Relaxed point defects in SbInSe3 (R3m)

Each is one defect in a periodic cell, named by the atoms that it adds and removes. Nearby atoms may have rearranged, and its site needn't be the most stable one. Unless it was free, the lattice is the bulk crystal's, which may come from another functional.

In in place of one Se atom (In11Sb10Se29, charge +1), relaxed in r2SCAN+rVV10:
50
Lattice="-10.0059 3.4662 0 -4.0024 -4.6215 -9.4738 -6.0036 -5.7769 9.4738" pbc="T T T"
Se -11.991 -2.373 -8.08
Se -7.985 -2.373 -8.03
Se -6.039 -3.459 -5.122
Se -14.011 -3.426 -5.076
Se -9.997 -3.445 -5.097
Se -11.998 -0.015 -5.148
In -11.998 -4.6 -3.804
In -5.97 -1.161 -3.794
In -14.024 -1.095 -3.784
In -9.945 -1.103 -3.84
In -16.015 -4.531 -3.697
In -7.994 -4.531 -3.693
Se -18.019 -5.775 -1.955
Se -10 -5.758 -2.013
Se -6.029 -5.829 -2.016
Se -3.959 -2.326 -2.034
Se -9.965 1.131 -2.048
Se -13.995 -5.625 -1.895
Se -11.992 -2.297 -1.944
Se -7.946 -2.332 -1.949
Sb -8.01 0.033 -0.22
Sb -11.967 -7.016 -0.064
Sb -7.933 -6.968 -0.115
Sb -15.985 -6.945 -0.058
Sb -13.895 -3.507 -0.145
Sb -9.978 -3.462 -0.148
Sb -3.972 -0.075 -0.074
Sb -12.094 -0.206 0.082
Sb -6.03 -3.488 0.312
Se -10.001 -8.152 1.445
Se -16 -4.647 1.434
Se -11.968 -4.645 1.385
Se -2.025 -1.177 1.437
Se -9.948 -1.116 1.371
Se -8.074 -4.621 1.518
Se -6.035 -1.132 1.476
In -14.116 -0.968 2.459
Se -13.948 -5.764 4.298
Se -10.013 -5.775 4.275
Se -5.997 -5.763 4.373
Se -8.053 -2.302 4.384
Se -4.065 -2.311 4.385
Se -12.116 -2.188 4.354
In -10.032 -3.524 5.648
In -8.099 -6.994 5.716
In -14.037 -3.519 5.742
In -6.057 -3.465 5.787
Se -11.991 -4.555 7.421
Se -8.001 -4.63 7.466
Sb -16.01 -2.329 9.401

In in place of one Se atom (In11Sb10Se29, charge +3), relaxed in r2SCAN+rVV10:
50
Lattice="-10.0059 3.4662 0 -4.0024 -4.6215 -9.4738 -6.0036 -5.7769 9.4738" pbc="T T T"
Se -12.003 -2.341 -7.994
Se -7.952 -2.339 -8.029
Se -12.096 0.04 -5.179
Se -6.078 -3.458 -5.115
Se -14.015 -3.414 -5.101
Se -9.99 -3.438 -5.107
In -10.153 -1.116 -3.856
In -12.007 -4.549 -3.772
In -14.068 -1.109 -3.792
In -6.011 -1.137 -3.835
In -8.029 -4.571 -3.718
In -15.994 -4.537 -3.726
Se -17.987 -5.824 -1.998
Se -9.937 -5.765 -1.988
Se -5.995 -5.817 -1.99
Se -3.967 -2.354 -2.009
Se -11.942 -2.349 -1.98
Se -7.825 -2.407 -1.855
Se -10.177 0.993 -1.916
Se -14.002 -5.58 -1.839
Sb -11.964 -6.975 -0.056
Sb -7.985 -6.908 -0.08
Sb -14.022 -3.541 -0.119
Sb -10.036 -3.462 -0.086
Sb -6.082 -3.438 -0.096
Sb -3.975 0.001 -0.086
Sb -11.96 0.068 -0.148
Sb -16 -6.956 -0.043
Sb -7.984 0.018 -0.037
Se -9.981 -8.144 1.44
Se -15.976 -4.679 1.44
Se -12.005 -4.694 1.421
Se -7.973 -4.632 1.442
Se -6.014 -1.182 1.433
Se -1.981 -1.154 1.415
Se -9.946 -1.125 1.417
In -14.026 -1.122 2.527
Se -10.043 -5.802 4.223
Se -12.002 -2.203 4.323
Se -5.945 -5.767 4.407
Se -4.061 -2.349 4.363
Se -14.075 -5.733 4.458
Se -8.071 -2.276 4.458
In -8.114 -6.941 5.671
In -9.99 -3.61 5.654
In -13.908 -3.411 5.738
In -6.053 -3.443 5.799
Se -8.004 -4.708 7.433
Se -11.945 -4.588 7.407
Sb -15.968 -2.304 9.411

In in place of one Se atom (In11Sb10Se29, charge -1), loosely relaxed in r2SCAN+rVV10:
50
Lattice="-10.0059 3.4662 0 -4.0024 -4.6215 -9.4738 -6.0036 -5.7769 9.4738" pbc="T T T"
Se -12 -2.358 -8.073
Se -8.022 -2.376 -8.068
Se -9.994 -3.478 -5.073
Se -14.055 -3.414 -5.107
Se -6.019 -3.44 -5.098
Se -12.001 -0.003 -5.1
In -7.976 -4.58 -3.695
In -16.036 -4.538 -3.71
In -12.051 -4.543 -3.743
In -10.003 -1.176 -3.707
In -5.981 -1.154 -3.727
In -14.022 -1.112 -3.731
Se -14.036 -5.878 -2.062
Se -17.995 -5.772 -1.974
Se -9.99 -5.83 -1.953
Se -6.034 -5.833 -2.001
Se -11.994 -2.344 -1.988
Se -3.98 -2.315 -2.015
Se -9.96 1.204 -2.038
Se -8.01 -2.327 -1.941
Sb -8.021 0.002 -0.173
Sb -16.004 -6.952 -0.129
Sb -12.002 -6.957 -0.099
Sb -7.993 -6.938 -0.101
Sb -10.034 -3.432 -0.149
Sb -4.004 -0.036 -0.137
Sb -14.027 -3.434 0.191
Sb -12.093 -0.045 0.249
Sb -5.986 -3.504 0.373
Se -10.021 -8.101 1.447
Se -11.973 -4.687 1.448
Se -9.958 -1.152 1.446
Se -16.024 -4.731 1.477
Se -8.085 -4.618 1.518
Se -6.054 -1.105 1.487
Se -1.97 -1.11 1.47
In -13.996 -1.22 2.183
Se -6.041 -5.732 4.336
Se -12.158 -2.218 4.307
Se -14.006 -5.795 4.378
Se -10.033 -5.702 4.367
Se -4.05 -2.283 4.355
Se -7.996 -2.236 4.358
In -8.09 -6.966 5.743
In -14.094 -3.498 5.709
In -10 -3.392 5.68
In -6.039 -3.436 5.726
Se -12 -4.642 7.447
Se -7.988 -4.657 7.482
Sb -5.998 -5.767 9.37

In in place of one Se atom (In11Sb10Se29, charge -3), relaxed in r2SCAN+rVV10:
50
Lattice="-10.0059 3.4662 0 -4.0024 -4.6215 -9.4738 -6.0036 -5.7769 9.4738" pbc="T T T"
Se -12.007 -2.34 -8.071
Se -8.048 -2.363 -8.045
Se -10 -3.471 -5.15
Se -14.045 -3.45 -5.123
Se -5.988 -3.411 -5.143
Se -11.987 0.003 -5.096
In -12.016 -4.553 -3.754
In -7.979 -4.573 -3.769
In -9.967 -1.182 -3.757
In -14.011 -1.131 -3.764
In -5.998 -1.122 -3.751
In -16.02 -4.562 -3.689
Se -8.019 -2.275 -2.067
Se -10.007 -5.861 -1.982
Se -18.006 -5.797 -1.972
Se -13.965 -5.834 -1.973
Se -6.044 -5.785 -2.04
Se -11.987 -2.346 -2.048
Se -4.001 -2.314 -2.034
Se -9.931 1.155 -1.986
Sb -9.98 -3.459 -0.154
Sb -16.004 -6.945 -0.111
Sb -12.002 -6.913 -0.095
Sb -7.999 -6.931 -0.07
Sb -8.014 -0.017 -0.144
Sb -4.041 -0.03 -0.068
Sb -5.776 -3.633 0.088
Sb -13.994 -3.248 0.119
Sb -12.216 -0.098 0.153
Se -9.979 -8.1 1.447
Se -15.994 -4.65 1.417
Se -11.909 -4.605 1.403
Se -8.017 -4.638 1.402
Se -9.962 -1.25 1.393
Se -5.988 -1.207 1.404
Se -1.997 -1.161 1.44
In -14.04 -1.179 2.278
Se -13.995 -5.746 4.329
Se -10.027 -5.693 4.383
Se -6.061 -5.743 4.373
Se -12.067 -2.27 4.432
Se -4.028 -2.314 4.36
Se -8.018 -2.249 4.361
In -6.056 -3.432 5.736
In -8.07 -6.948 5.763
In -14.092 -3.497 5.764
In -9.99 -3.395 5.765
Se -11.979 -4.641 7.493
Se -7.979 -4.623 7.509
Sb -6.014 -5.775 9.374

In in place of one Se atom (In11Sb10Se29, charge -2, atomic moments summing to 0.6 μB), relaxed in r2SCAN+rVV10:
50
Lattice="-10.0059 3.4662 0 -4.0024 -4.6215 -9.4738 -6.0036 -5.7769 9.4738" pbc="T T T"
Se -11.995 -2.353 -8.08
Se -8.029 -2.369 -8.067
Se -9.993 -3.478 -5.131
Se -14.048 -3.433 -5.118
Se -5.997 -3.435 -5.129
Se -11.987 -0.006 -5.11
In -12.023 -4.548 -3.759
In -16.022 -4.555 -3.706
In -7.974 -4.576 -3.744
In -9.976 -1.182 -3.745
In -14.009 -1.121 -3.75
In -5.983 -1.145 -3.748
Se -13.993 -5.861 -2.018
Se -17.989 -5.789 -1.98
Se -9.995 -5.844 -1.97
Se -6.028 -5.813 -2.03
Se -11.985 -2.349 -2.03
Se -8.026 -2.297 -2.026
Se -3.981 -2.31 -2.03
Se -9.936 1.187 -2.019
Sb -8.015 -0.012 -0.165
Sb -15.993 -6.941 -0.127
Sb -11.997 -6.931 -0.107
Sb -7.992 -6.94 -0.088
Sb -10.013 -3.442 -0.149
Sb -4.016 -0.035 -0.105
Sb -5.893 -3.555 0.228
Sb -14.013 -3.35 0.152
Sb -12.144 -0.068 0.205
Se -9.991 -8.098 1.447
Se -11.943 -4.644 1.426
Se -9.962 -1.202 1.423
Se -6.008 -1.149 1.447
Se -16.005 -4.69 1.454
Se -8.049 -4.636 1.453
Se -1.969 -1.132 1.455
In -14.023 -1.187 2.205
Se -13.99 -5.76 4.346
Se -6.054 -5.736 4.348
Se -7.986 -2.245 4.349
Se -10.025 -5.696 4.373
Se -12.097 -2.253 4.374
Se -4.031 -2.295 4.351
In -8.075 -6.962 5.741
In -14.09 -3.489 5.729
In -9.989 -3.387 5.71
In -6.034 -3.435 5.728
Se -11.982 -4.648 7.463
Se -7.976 -4.639 7.486
Sb -5.992 -5.768 9.366

In in place of one Sb atom (In11Sb9Se30, charge -2), relaxed in r2SCAN+rVV10:
50
Lattice="-10.0059 3.4662 0 -4.0024 -4.6215 -9.4738 -6.0036 -5.7769 9.4738" pbc="T T T"
Se -11.943 -2.373 -8.037
Se -7.966 -2.381 -8.011
Se -14.061 -3.44 -5.066
Se -6.038 -3.436 -5.072
Se -12.066 0.037 -5.086
Se -8.056 -6.884 -5.041
Se -10.038 -3.404 -5.04
In -16.06 -4.639 -3.715
In -12.047 -4.572 -3.722
In -8.041 -4.574 -3.716
In -14.045 -1.139 -3.728
In -10.029 -1.064 -3.731
In -6.024 -1.119 -3.743
Se -17.979 -5.808 -1.97
Se -13.981 -5.803 -1.97
Se -3.995 -2.353 -1.961
Se -7.972 -2.346 -1.964
Se -9.989 1.144 -1.981
Se -9.994 -5.773 -1.928
Se -5.987 -5.787 -1.938
Se -12.02 -2.354 -1.941
Sb -16.02 -6.974 -0.052
Sb -14.021 -3.472 -0.108
Sb -5.999 -3.477 -0.1
Sb -7.989 0.038 -0.064
Sb -11.981 -6.953 -0.046
Sb -8.048 -6.947 -0.012
Sb -10.009 -3.464 -0.045
Sb -12.002 0.024 -0.036
Sb -3.971 -0.028 -0.048
Se -10 -8.085 1.431
Se -14.019 -1.204 1.446
Se -5.985 -1.19 1.434
Se -2.034 -1.222 1.446
Se -16.022 -4.684 1.456
Se -11.994 -4.629 1.451
Se -8.016 -4.62 1.468
Se -9.978 -1.118 1.464
Se -10.024 -5.77 4.378
Se -14.01 -5.735 4.37
Se -6.011 -5.729 4.37
Se -11.987 -2.309 4.382
Se -7.995 -2.239 4.385
In -8.008 -6.889 5.72
In -9.964 -3.461 5.729
In -14.012 -3.429 5.722
In -6.035 -3.44 5.76
Se -11.985 -4.664 7.513
Se -8.001 -4.622 7.465
In -16.012 -2.336 9.313
